Relaxed structures: amorphous SiO2/HfO2 with an oxide layer of 50% W and 50% Yb

Each slab has the added oxide between SiO2 below and HfO2 above. Learned potentials melted, quenched and relaxed it. DFT then relaxed only its middle, for up to 12 steps.

A slab (Hf24O114Si24W4Yb4), relaxed in r2SCAN:
170
Lattice="10.5 0 0 0 10.5 0 0 0 30" pbc="T T F"
O 3.967 4.629 5.197
O 3.258 1.998 5.432
O 1.226 3.705 5.488
O 4.621 7.228 5.53
Si 2.859 3.557 5.792
O 6.643 5.344 5.86
Si 5.016 5.669 5.944
O 9.304 4.615 6.24
O 6.356 9.007 6.194
O 3.869 9.921 6.249
O 9.648 1.973 6.261
O 8.404 7.239 6.298
O 8.76 9.915 6.421
Si 10.417 3.417 6.471
Si 4.815 8.59 6.464
Si 8.084 5.656 6.625
Si 3.644 0.997 6.679
Si 7.81 8.662 6.827
Si 8.967 0.831 7.209
O 5.014 1.647 7.268
O 2.965 3.715 7.404
O 4.716 5.544 7.522
O 2.458 1.23 7.821
O 7.546 1.38 7.768
O 0.539 3.223 7.99
O 4.599 8.04 7.993
O 2.336 6.853 8.177
O 8.011 5.58 8.253
Si 6.07 1.26 8.415
Si 2.073 2.758 8.356
Si 3.93 6.607 8.42
O 9.85 0.458 8.504
O 7.625 8.585 8.46
O 5.637 10.237 8.783
O 10.43 6.488 8.977
O 0.984 8.976 9.069
Si 1.249 7.394 9.256
Si 9 5.91 9.502
Si 6.632 9.219 9.576
Si 0.199 10.245 9.711
O 5.937 2.159 9.763
O 2.364 2.959 9.895
O 4.144 6.2 9.942
O 1.212 0.758 10.489
O 8.827 4.598 10.489
O 8.57 7.133 10.469
O 6.184 8.027 10.613
O 7.405 10.249 10.58
O 1.888 7.305 10.741
O 3.821 1.043 10.928
Si 2.36 1.746 10.985
O 9.829 9.783 11.018
Si 5.136 1.987 11.165
Si 3.201 6.477 11.243
Si 7.364 7.337 11.511
O 4.654 3.449 11.694
O 2.536 5.061 11.684
Si 8.437 9.983 11.793
Si 8.284 4.609 12.031
O 7.186 5.864 12.196
O 5.959 1.319 12.372
O 2.292 2.552 12.418
O 4.11 7.098 12.374
Si 3.282 3.88 12.458
O 7.987 8.527 12.531
O 7.69 3.232 12.627
O 8.355 0.635 12.933
O 9.602 4.965 12.899
Si 7.209 1.794 13.289
O 3.695 4.511 13.913
Yb 4.573 6.71 14.316
Si 10.149 4.982 14.394
O 1.276 5.261 14.415
O 2.765 7.939 14.622
O 10.468 9.06 14.561
O 6.424 7.379 14.72
O 6.788 1.839 14.841
Yb 8.26 8.111 14.948
O 10.027 3.501 15.1
O 9.531 6.223 15.208
W 1.557 8.996 15.384
W 2.539 4.535 15.606
O 2.341 0.067 15.684
O 2.88 2.804 15.666
O 3.775 5.647 16.198
O 7.597 9.866 16.309
Hf 6.406 1.446 16.832
O 8.583 1.678 16.806
O 4.852 0.187 16.89
O 0.943 1.789 16.946
W 9.947 2.771 16.874
O 1.217 8.235 16.983
Hf 3.228 1.392 17.149
O 1.296 4.583 17.065
O 8.646 7.759 17.1
O 4.921 2.713 17.333
O 8.966 4.367 17.307
Yb 10.22 6.317 17.318
W 8.082 9.302 17.98
O 9.65 10.03 18.491
O 6.829 0.215 18.573
O 2.884 0.018 18.673
O 2.889 2.554 18.887
O 6.858 2.716 18.943
O 10.088 2.685 18.91
O 6.685 5.294 18.904
O 6.771 8.203 18.864
O 3.281 5.087 19.036
O 10.46 7.649 18.978
O 3.109 7.974 19.012
Yb 4.822 9.365 18.951
Hf 5.067 4.079 19.22
O 10.24 5.168 19.204
Hf 1.379 9.059 19.208
Hf 8.36 4.154 19.331
Hf 1.522 4.146 19.41
O 4.853 0.398 20.413
O 1.191 0.265 20.45
Hf 3.006 1.334 20.473
Hf 6.683 1.384 20.49
Hf 3.322 6.643 20.524
Hf 6.739 6.834 20.488
Hf 9.983 1.377 20.564
Hf 10.12 6.662 20.642
O 8.362 0.357 20.727
O 5.044 5.573 20.709
O 4.931 2.879 20.847
O 8.36 5.543 20.77
O 1.546 5.585 20.81
O 4.982 8.096 20.892
O 1.435 2.818 20.963
O 8.46 2.878 20.97
O 8.469 7.985 20.998
O 1.428 8.146 20.988
O 3.19 1.714 22.606
O 6.687 1.716 22.604
O 10.185 1.714 22.601
O 3.19 6.964 22.604
O 6.683 6.964 22.606
O 10.188 6.963 22.602
O 3.191 4.241 22.797
O 6.684 4.242 22.798
O 10.19 4.239 22.797
O 3.19 9.491 22.797
O 6.686 9.492 22.796
O 10.188 9.491 22.796
Hf 1.44 3.125 23.084
Hf 4.938 3.124 23.088
Hf 8.437 3.125 23.086
Hf 1.438 8.376 23.083
Hf 4.938 8.374 23.087
Hf 8.437 8.376 23.085
Hf 3.19 0.46 24.188
Hf 6.689 0.461 24.188
Hf 10.189 0.463 24.186
Hf 3.19 5.71 24.188
Hf 6.687 5.71 24.19
Hf 10.189 5.711 24.185
O 1.434 1.756 24.558
O 4.942 1.755 24.564
O 8.44 1.755 24.561
O 1.441 4.563 24.611
O 4.936 4.56 24.619
O 8.438 4.561 24.612
O 1.435 7.005 24.555
O 4.938 7.003 24.562
O 8.44 7.002 24.556
O 1.441 9.815 24.61
O 4.939 9.812 24.615
O 8.437 9.813 24.612

A slab (Hf24O114Si24W4Yb4), relaxed in r2SCAN:
170
Lattice="10.5 0 0 0 10.5 0 0 0 30" pbc="T T F"
O 2.502 4.258 5.104
O 5.231 5.897 5.326
O 10.445 3.09 5.522
Si 3.899 4.96 5.753
O 7.493 2.953 5.948
O 7.966 6.501 5.983
Si 1.437 3.488 6.117
O 4.702 3.563 6.081
Si 9.06 3.06 6.463
Si 6.396 6.218 6.47
O 0.376 6.528 6.495
O 3.147 6.063 6.726
O 2.119 2.193 6.781
Si 6.14 3.351 6.83
Si 9.309 6.097 6.865
O 9.16 4.525 7.107
O 5.918 7.503 7.326
O 6.425 4.864 7.407
Si 1.668 5.991 7.416
O 9.197 1.808 7.496
O 1.319 4.409 7.477
O 5.834 2.175 7.9
O 3.481 0.656 8.146
O 5.696 10.062 8.064
Si 2.323 1.757 8.333
O 9.209 6.753 8.314
Si 6.169 8.598 8.485
Si 5.029 0.92 8.564
O 7.749 8.847 8.677
O 0.892 1.212 8.855
O 1.892 6.64 8.896
Si 9.854 1.72 8.978
Si 8.778 7.821 9.374
O 2.844 2.638 9.607
O 9.107 0.526 9.792
O 10.128 8.585 9.775
O 5.623 8.024 9.905
O 5.085 1.272 10.133
O 9.837 2.915 10.106
Si 2.158 6.942 10.504
O 8.038 7.141 10.644
O 3.426 5.976 10.726
Si 9.928 9.929 10.659
Si 3.864 2.163 10.805
O 0.914 0.001 10.87
O 4.651 3.545 11.134
Si 6.461 7.275 11.111
O 2.529 8.497 11.086
O 5.956 5.745 11.263
Si 4.518 5.104 11.534
O 0.933 6.444 11.464
Si 2.184 10.006 11.649
O 3.31 0.737 11.663
Si 9.632 2.896 11.728
O 8.035 2.544 12.013
O 9.256 9.546 12.029
O 9.963 4.372 12.24
O 6.45 8.029 12.501
O 2.641 2.976 12.629
O 10.388 1.79 12.686
Si 0.264 5.692 12.747
O 4.056 5.206 13.094
O 1.704 10.284 13.245
W 7.113 1.774 13.441
O 5.368 2.105 13.414
Yb 8.241 8.463 13.399
O 7.266 0.042 13.6
Si 2.835 4.255 13.596
O 9.715 6.605 13.591
Si 0.493 0.814 13.842
O 1.461 5.134 13.755
Yb 3.343 1.365 13.95
O 9.833 10.46 14.561
O 7.801 2.487 14.912
O 1.335 1.561 15.01
O 3.414 3.595 15.004
O 6.917 6.728 15.183
O 4.318 0.056 15.271
O 8.764 8.467 15.65
Yb 9.429 6.456 15.801
O 3.989 7.043 16.039
Si 9.224 9.956 15.988
O 0.812 7.119 16.206
O 7.84 0.306 16.271
W 5.72 6.804 16.49
Si 4.122 0.275 16.818
O 6.152 2.673 16.755
Hf 4.276 3.483 16.812
O 9.48 2.522 16.883
O 3.301 1.737 17.003
W 7.812 1.96 17.137
O 10.185 10.306 17.226
Yb 1.032 1.721 17.308
O 5.73 5.13 17.262
Hf 2.272 6.721 17.303
O 3.006 4.861 17.473
O 9.179 5.309 17.506
O 2.978 9.78 17.483
O 5.438 0.271 17.735
O 6.154 8.029 17.672
O 8.012 0.803 18.686
O 7.772 3.193 18.774
O 1.016 3.374 18.75
O 1.137 5.866 18.95
O 3.022 7.631 18.894
O 4.444 3.209 18.951
O 1.207 0.481 19.069
Hf 9.895 4.597 19.159
O 0.876 8.619 19.165
O 8.165 8.771 19.189
Hf 6.355 9.792 19.207
Hf 6.216 4.488 19.305
W 2.572 9.65 19.335
Hf 9.82 9.979 19.384
Hf 2.713 4.555 19.605
O 4.514 9.178 19.602
O 4.651 5.666 19.738
O 7.419 5.881 19.707
O 3.285 0.606 20.235
O 6.198 0.817 20.54
Hf 8.059 2.03 20.631
O 9.788 6.111 20.583
Hf 0.976 7.174 20.646
Hf 4.277 7.391 20.628
Hf 4.506 2.043 20.702
Hf 8.155 7.395 20.689
O 9.453 0.713 20.8
O 9.353 3.51 20.895
O 6.198 3.406 21.043
O 2.605 6.044 21.031
O 6.258 8.26 21.002
O 2.946 3.324 21.111
O 9.82 8.602 21.117
O 2.568 8.678 21.109
O 0.954 2.167 22.751
O 4.451 2.167 22.751
O 7.953 2.17 22.75
O 0.955 7.418 22.753
O 4.453 7.418 22.754
O 7.957 7.419 22.753
O 0.96 4.695 22.948
O 4.458 4.694 22.947
O 7.959 4.696 22.945
O 0.958 9.944 22.947
O 4.457 9.944 22.947
O 7.958 9.945 22.944
Hf 2.708 3.579 23.237
Hf 6.208 3.581 23.235
Hf 9.708 3.581 23.235
Hf 2.707 8.83 23.238
Hf 6.207 8.831 23.236
Hf 9.707 8.831 23.237
Hf 0.958 0.916 24.335
Hf 4.458 0.917 24.335
Hf 7.959 0.917 24.333
Hf 0.96 6.166 24.337
Hf 4.46 6.164 24.337
Hf 7.96 6.166 24.336
O 2.704 2.209 24.71
O 6.205 2.211 24.706
O 9.705 2.211 24.706
O 2.705 7.459 24.712
O 6.206 7.46 24.709
O 9.708 7.46 24.71
O 2.711 5.018 24.762
O 6.211 5.019 24.761
O 9.709 5.019 24.761
O 2.709 10.268 24.761
O 6.21 10.269 24.76
O 9.708 10.269 24.761

A slab (Hf24O114Si24W4Yb4), relaxed in r2SCAN:
170
Lattice="10.5 0 0 0 10.5 0 0 0 30" pbc="T T F"
O 4.016 4.548 5.454
O 9.2 5.596 5.526
O 5.059 8.904 5.535
O 1.372 5.433 5.573
O 3.246 7.139 5.633
O 6.581 5.103 5.66
O 7.426 7.683 5.699
O 5.934 2.507 5.818
O 7.062 10.428 5.772
O 8.515 2.015 5.921
O 2.529 9.743 5.912
Si 2.9 5.617 6.041
O 0.161 3.307 6.094
Si 5.436 4.038 6.125
Si 7.759 6.128 6.108
O 0.315 0.647 6.224
Si 0.003 4.905 6.247
Si 3.629 8.592 6.205
Si 6.535 8.962 6.201
Si 7.073 1.446 6.351
Si 9.963 1.967 6.624
Si 1.467 10.311 6.997
O 5.168 4.098 7.74
O 2.956 5.472 7.667
O 7.894 6.068 7.719
O 0.84 8.974 7.715
O 10.377 5.223 7.846
O 3.792 8.636 7.841
O 6.391 8.9 7.84
O 7.075 1.338 7.97
O 2.117 0.875 8.07
O 9.82 1.981 8.244
O 5.305 6.587 8.2
O 4.625 1.343 8.549
Si 4.356 5.309 8.465
Si 5.158 8.145 8.582
Si 9.157 5.873 8.699
O 9.722 7.378 9.056
Si 10.453 8.795 9.08
Si 3.181 1.188 9.238
O 9.45 10.094 9.184
Si 6.113 1.481 9.363
Si 9.342 1.159 9.512
O 4.151 4.963 10.013
O 7.857 1.721 10.098
O 2.965 2.591 10.051
O 8.869 5.086 10.071
O 5.187 8.303 10.163
O 3.046 0.009 10.341
O 6.077 0.169 10.409
O 5.618 2.746 10.364
O 0.903 8.932 10.382
O 7.777 8.442 10.538
Si 4.194 3.47 10.667
Si 6.352 9.173 10.848
O 9.977 1.609 10.986
Si 2.158 9.498 11.212
O 3.105 8.242 11.604
Si 8.481 2.004 11.651
Si 8.729 5.023 11.709
O 8.128 3.518 12.024
O 7.719 6.266 12.113
Si 7.979 7.865 12.077
O 3.93 3.757 12.25
O 6.553 8.826 12.498
O 10.029 5.134 12.595
O 1.613 10.188 12.598
O 8.142 0.851 12.71
O 2.201 6.031 12.763
O 9.284 8.379 12.792
Si 3.254 7.337 12.908
O 4.506 6.273 13.132
Si 3.482 4.974 13.197
O 4.366 0.061 13.474
Yb 10.023 10.127 13.654
Yb 6.464 0.142 13.951
O 3.001 8.275 14.174
Yb 0.657 5.299 14.29
W 2.76 10.491 14.338
O 2.279 1.684 14.436
O 6.295 2.253 14.44
O 2.792 4.459 14.55
O 9.675 1.456 14.869
O 1.084 9.674 15.041
O 8.343 9.526 15.085
O 0.709 6.837 15.647
O 0.273 3.774 15.766
O 5.572 4.647 15.864
W 6.148 3.027 16.05
O 3.389 10.149 16.041
Yb 2.466 3.097 16.133
Hf 2.079 8.071 16.098
O 6.184 10.356 16.076
O 4.398 2.137 16.343
O 8.047 3.254 16.288
W 9.702 2.299 16.42
O 3.62 6.918 16.514
O 6.772 7.715 16.704
W 7.687 9.22 16.764
O 0.998 1.681 16.967
O 8.973 0.869 17.433
Hf 4.785 0.451 17.566
O 6.24 2.247 17.85
Hf 4.962 6.858 17.905
O 9.144 8.741 17.922
O 1.558 8.366 18.069
O 4.421 9.025 18.237
O 2.572 3.562 18.296
O 6.947 10.072 18.32
O 9.981 3.145 18.433
O 2.848 0.635 18.678
O 6.029 5.12 18.662
Hf 1.292 1.989 18.911
Hf 10.498 7.515 19.093
O 3.636 6.337 19.29
O 0.848 5.746 19.418
Hf 8.915 0.073 19.451
O 6.208 7.536 19.456
Hf 2.651 9.359 19.549
O 5.159 0.815 19.644
O 8.818 6.214 19.562
O 0.331 0.456 19.654
Hf 6.174 2.533 19.795
Hf 9.8 4.43 19.904
Hf 2.787 4.732 19.9
Hf 6.053 9.487 20.058
O 7.723 1.333 20.243
Hf 6.891 5.848 20.178
O 7.818 3.895 20.436
O 1.042 3.42 20.499
O 4.462 3.572 20.485
O 0.947 8.483 20.478
O 8.027 9.031 20.51
O 4.244 8.824 20.637
O 2.676 4.863 22.122
O 6.178 4.864 22.121
O 9.677 4.863 22.12
O 2.675 10.115 22.133
O 6.178 10.114 22.131
O 9.675 10.114 22.136
O 2.677 2.334 22.32
O 6.174 2.335 22.321
O 9.675 2.335 22.322
O 2.676 7.589 22.326
O 6.175 7.587 22.325
O 9.676 7.588 22.326
Hf 0.926 3.449 22.603
Hf 4.426 3.448 22.605
Hf 7.924 3.45 22.603
Hf 0.926 8.702 22.618
Hf 4.427 8.7 22.616
Hf 7.926 8.701 22.616
Hf 2.676 0.865 23.715
Hf 6.175 0.863 23.715
Hf 9.674 0.867 23.717
Hf 2.675 6.11 23.708
Hf 6.175 6.11 23.708
Hf 9.675 6.109 23.708
O 0.926 2.011 24.132
O 4.424 2.008 24.136
O 7.923 2.01 24.134
O 0.925 4.814 24.078
O 4.427 4.814 24.078
O 7.928 4.815 24.078
O 0.926 7.255 24.137
O 4.424 7.255 24.137
O 7.923 7.255 24.136
O 0.927 10.069 24.093
O 4.43 10.066 24.09
O 7.924 10.068 24.092

A slab (Hf24O114Si24W4Yb4), relaxed in r2SCAN:
170
Lattice="10.5 0 0 0 10.5 0 0 0 30" pbc="T T F"
O 4.233 2.712 5.241
O 6.726 3.791 5.171
O 1.91 1.123 5.631
O 9.252 4.657 5.668
O 4.84 5.424 5.835
Si 5.255 3.833 5.857
O 0.233 6.815 5.985
O 0.331 9.541 6.006
Si 3.357 1.663 6.158
Si 7.985 3.82 6.199
O 4.16 0.255 6.385
O 8.288 2.269 6.518
O 8.543 8.26 6.46
Si 10.364 5.351 6.623
Si 10.164 8.204 6.62
Si 1.011 0.326 6.732
O 1.026 4.237 6.766
O 6.202 9.382 6.859
O 4.175 7.852 6.991
Si 4.406 6.244 7.201
Si 4.647 9.438 7.238
O 10.489 1.35 7.438
O 2.946 2.609 7.439
O 5.408 3.419 7.453
Si 7.622 9.087 7.513
O 7.623 4.59 7.59
O 3.037 5.492 7.592
Si 8.918 1.454 7.756
Si 2.288 4.052 7.767
O 8.337 10.475 7.85
O 1.908 10.267 7.957
O 9.9 5.67 8.155
O 10.433 8.205 8.234
Si 6.268 4.406 8.443
O 5.475 5.844 8.41
O 4.267 9.809 8.78
O 7.386 8.302 8.898
O 8.599 2.178 9.154
Si 10.288 6.881 9.161
O 2.054 3.878 9.319
Si 2.799 10.375 9.316
O 6.61 3.773 9.884
O 2.642 1.361 10.021
O 0.615 5.927 10.317
O 9.265 7.455 10.32
Si 7.998 3.036 10.357
Si 7.865 8.268 10.442
O 2.405 9.255 10.425
Si 2.337 2.883 10.561
O 9.04 4.221 10.716
O 7.947 9.774 11.01
Si 0.027 4.624 11.17
O 6.854 7.391 11.349
O 0.935 3.274 11.352
O 3.571 3.46 11.438
O 7.793 1.939 11.497
O 4.5 8.426 11.848
Si 3.042 9.095 11.935
Si 8.404 0.49 12.006
O 4.888 5.752 11.986
O 9.973 0.435 12.239
Si 5.523 7.223 12.237
Si 3.78 4.673 12.53
O 2.365 5.518 12.58
O 10.27 5.186 12.753
O 2.045 8.034 12.757
O 2.716 10.407 12.765
O 7.624 0.362 13.427
W 0.971 6.562 13.351
O 10.222 7.835 13.511
Yb 0.781 9.882 13.482
O 5.876 7.382 13.823
O 4.081 4.136 13.989
O 8.3 2.927 14.232
Si 7.37 1.633 14.418
O 5.827 1.872 14.625
O 0.752 2.705 14.936
Yb 9.659 4.254 14.954
O 1.083 5.952 15.038
Si 5.676 7.977 15.294
O 1.342 9.703 15.446
O 4.465 9.007 15.504
Yb 4.377 2.907 15.6
O 8.005 0.942 15.833
O 8.086 5.549 15.81
O 7.094 8.759 15.766
O 5.658 6.785 16.427
O 2.867 1.378 16.508
W 1.326 2.494 16.616
Hf 2.84 9.523 16.553
O 5.907 3.941 16.727
O 2.537 3.978 16.662
O 2.758 7.549 16.9
W 7.367 10.145 16.923
O 0.171 1.18 17.141
O 0.006 4.05 17.097
W 6.902 5.322 17.143
O 5.782 0.538 17.167
Hf 1.572 5.927 17.189
O 0.052 7.215 17.359
O 8.928 9.989 17.788
O 8.147 4.705 18.361
Yb 4.397 7.368 18.419
O 3.8 9.531 18.538
O 3.079 5.748 18.591
O 6.142 6.124 18.749
O 1.211 9.427 18.788
O 6.589 9.353 18.763
O 1.231 2.493 18.894
Hf 10.394 0.564 19.083
O 6.027 2.248 19.104
Hf 5.262 0.462 19.187
O 0.647 5.727 19.196
Hf 10.335 7.811 19.192
Hf 10.095 3.924 19.273
O 9.071 2.043 19.451
O 8.561 7.241 19.884
O 9.405 9.607 20.134
O 3.608 0.747 20.393
Hf 7.282 5.727 20.431
O 3.446 7.602 20.378
Hf 2.476 9.383 20.392
Hf 7.363 2.537 20.494
Hf 2.341 5.758 20.46
Hf 7.565 9.02 20.519
Hf 2.416 2.454 20.572
O 3.423 4.08 20.626
O 8.7 4.23 20.688
O 6.531 0.446 20.872
O 1.042 0.609 20.875
O 0.992 7.671 20.89
O 0.888 3.956 20.965
O 6.197 4.108 21.006
O 6.3 7.514 21.018
O 2.167 2.319 22.589
O 7.417 2.322 22.588
O 2.164 5.809 22.59
O 7.416 5.812 22.59
O 2.163 9.31 22.587
O 7.412 9.315 22.585
O 4.889 2.312 22.789
O 10.138 2.313 22.783
O 4.887 5.81 22.79
O 10.137 5.812 22.786
O 4.884 9.308 22.783
O 10.136 9.313 22.777
Hf 0.75 0.563 23.069
Hf 5.998 0.56 23.071
Hf 0.753 4.062 23.073
Hf 6.004 4.062 23.077
Hf 0.75 7.562 23.07
Hf 5.999 7.559 23.073
Hf 3.414 2.309 24.176
Hf 8.665 2.311 24.173
Hf 3.413 5.807 24.178
Hf 8.665 5.812 24.176
Hf 3.412 9.306 24.174
Hf 8.664 9.312 24.169
O 2.116 0.563 24.543
O 7.368 0.565 24.542
O 2.116 7.559 24.546
O 7.368 7.566 24.544
O 4.557 0.554 24.596
O 9.809 0.56 24.594
O 2.12 4.062 24.551
O 4.562 4.058 24.602
O 7.371 4.065 24.552
O 9.812 4.06 24.596
O 4.558 7.559 24.601
O 9.809 7.565 24.595

A slab (Hf24O114Si24W4Yb4), relaxed in r2SCAN:
170
Lattice="10.5 0 0 0 10.5 0 0 0 31" pbc="T T F"
O 2.177 1.953 5.439
O 4.917 3.121 5.702
O 10.025 1.533 5.858
O 7.594 2.522 5.954
O 1.139 9.95 5.959
O 7.888 10.375 6.087
Si 1.027 1.058 6.218
Si 3.613 2.255 6.212
O 4.228 0.771 6.386
Si 8.544 1.323 6.502
Si 6.32 3.353 6.538
O 6.665 4.953 6.546
O 7.317 7.693 6.484
O 0.892 7.412 6.698
O 9.104 5.886 6.819
O 3.289 8.769 6.837
O 0.946 4.78 7.04
Si 1.653 8.799 7.007
Si 7.544 6.204 7.126
Si 7.343 9.203 7.087
Si 0.102 6.146 7.348
Si 4.272 9.977 7.356
O 3.107 3.1 7.513
O 5.803 9.532 7.478
O 1.308 1.248 7.823
O 6.145 2.661 8.017
Si 2.081 4.221 8.048
O 8.712 1.345 8.147
O 3.034 5.487 8.403
O 8.376 9.32 8.367
O 1.35 9.315 8.548
O 3.615 0.023 8.741
O 7.179 6.339 8.705
Si 2.012 0.276 8.935
O 10.498 6.438 8.928
Si 8.544 0.18 9.271
Si 5.817 3.046 9.611
O 1.99 3.823 9.669
O 4.803 4.333 9.882
Si 3.284 4.868 9.913
O 7.053 0.276 9.987
Si 7.289 6.956 10.21
O 6.286 8.218 10.233
O 7.249 3.228 10.262
O 9.626 0.006 10.408
O 1.834 0.846 10.417
O 4.956 1.964 10.504
Si 10.161 6.571 10.463
O 8.844 7.565 10.517
Si 6.403 9.638 10.92
O 9.968 5.188 11.188
O 2.93 5.761 11.232
O 0.871 7.476 11.201
O 6.962 5.971 11.397
O 4.952 10.046 11.497
Yb 8.165 4.309 11.672
Si 4.807 1.132 11.855
Si 1.804 0.868 12.036
Yb 9.841 9.225 12.031
Si 2.057 6.777 12.116
O 7.405 9.583 12.272
O 3.331 1.317 12.52
O 0.741 2.026 12.563
O 1.233 9.994 12.639
O 3.162 7.838 12.744
O 6.154 1.352 12.867
O 9.406 7.451 13.23
Si 7.368 0.343 13.343
O 9.035 0.637 13.322
O 8.783 3.139 13.276
Si 9.902 2.057 13.449
O 1.295 6.256 13.464
Si 10.342 6.577 14.128
O 3.478 4.602 14.339
W 3.681 8.328 14.458
O 9.878 5.114 14.768
O 3.988 10.088 14.838
O 7.146 10.364 14.848
O 0.028 2.384 15.024
O 5.069 7.359 15.049
O 10.324 7.411 15.573
O 2.453 7.912 15.575
O 5.358 3.897 15.999
W 3.539 4.225 16.004
W 10.296 3.861 16.084
O 1.581 4.448 16.157
O 8.511 3.413 16.421
Hf 4.163 0.423 16.702
O 5.913 1.353 16.734
O 3.236 2.445 16.7
O 9.489 9.842 16.667
O 1.778 0.318 16.801
Hf 7.276 10.026 16.769
O 7.782 7.913 16.868
Yb 5.686 7.035 17.136
O 5.386 9.299 17.128
Hf 6.758 3.182 17.208
O 3.866 5.616 17.279
W 9.611 7.557 17.265
O 9.931 5.713 17.427
Si 0.445 10.105 17.355
O 0.638 8.534 17.839
O 0.221 3.154 17.851
O 6.711 5.187 17.938
Hf 1.884 2.013 18.423
O 7.643 0.335 18.495
O 0.252 0.568 18.685
O 3.573 0.72 18.653
O 9.127 7.487 19.118
O 6.987 2.861 19.158
O 2.356 3.848 19.206
O 4.97 7.149 19.189
Yb 0.252 4.961 19.33
Hf 3.633 5.424 19.376
O 1.864 6.501 19.419
Hf 7.04 4.766 19.871
O 8.935 4.741 20.218
Hf 7.131 0.955 20.263
O 5.093 4.577 20.346
O 1.815 1.496 20.488
Hf 3.862 0.442 20.6
Hf 10.305 0.441 20.643
O 5.697 9.808 20.566
O 8.925 1.909 20.739
O 5.288 1.833 20.785
O 8.502 9.825 20.855
Hf 1.809 7.65 21.029
Hf 5.192 7.912 20.983
Hf 8.989 7.889 21.031
O 0.346 9.023 21.025
O 3.335 9.009 20.995
O 7.071 6.755 21.186
O 0.096 6.444 21.339
O 3.566 6.436 21.327
O 7.097 3.908 22.078
O 0.15 3.775 22.201
O 3.548 3.749 22.317
O 3.493 1.221 22.457
O 0.144 1.251 22.477
O 7.125 1.391 22.495
Hf 5.344 2.835 22.593
Hf 8.845 2.831 22.611
Hf 1.847 2.772 22.661
O 8.842 7.249 23.048
O 1.828 7.253 23.049
O 5.33 7.252 23.044
Hf 0.1 5.715 23.248
Hf 3.6 5.718 23.246
Hf 7.104 5.716 23.246
O 1.849 4.73 23.745
O 5.35 4.732 23.743
O 1.833 9.823 23.726
O 5.338 9.825 23.714
O 8.833 9.819 23.729
O 8.848 4.726 23.753
Hf 0.079 0.422 24.273
Hf 3.58 0.424 24.263
Hf 7.081 0.424 24.275
O 1.838 1.76 24.428
O 5.337 1.76 24.43
O 8.839 1.756 24.446
Hf 5.336 8.16 24.849
Hf 1.835 8.155 24.855
Hf 8.839 8.152 24.856
O 0.09 6.901 24.993
O 3.589 6.905 24.987
O 7.089 6.907 24.984
O 0.085 9.342 25.575
O 3.591 9.346 25.566
O 7.079 9.345 25.575
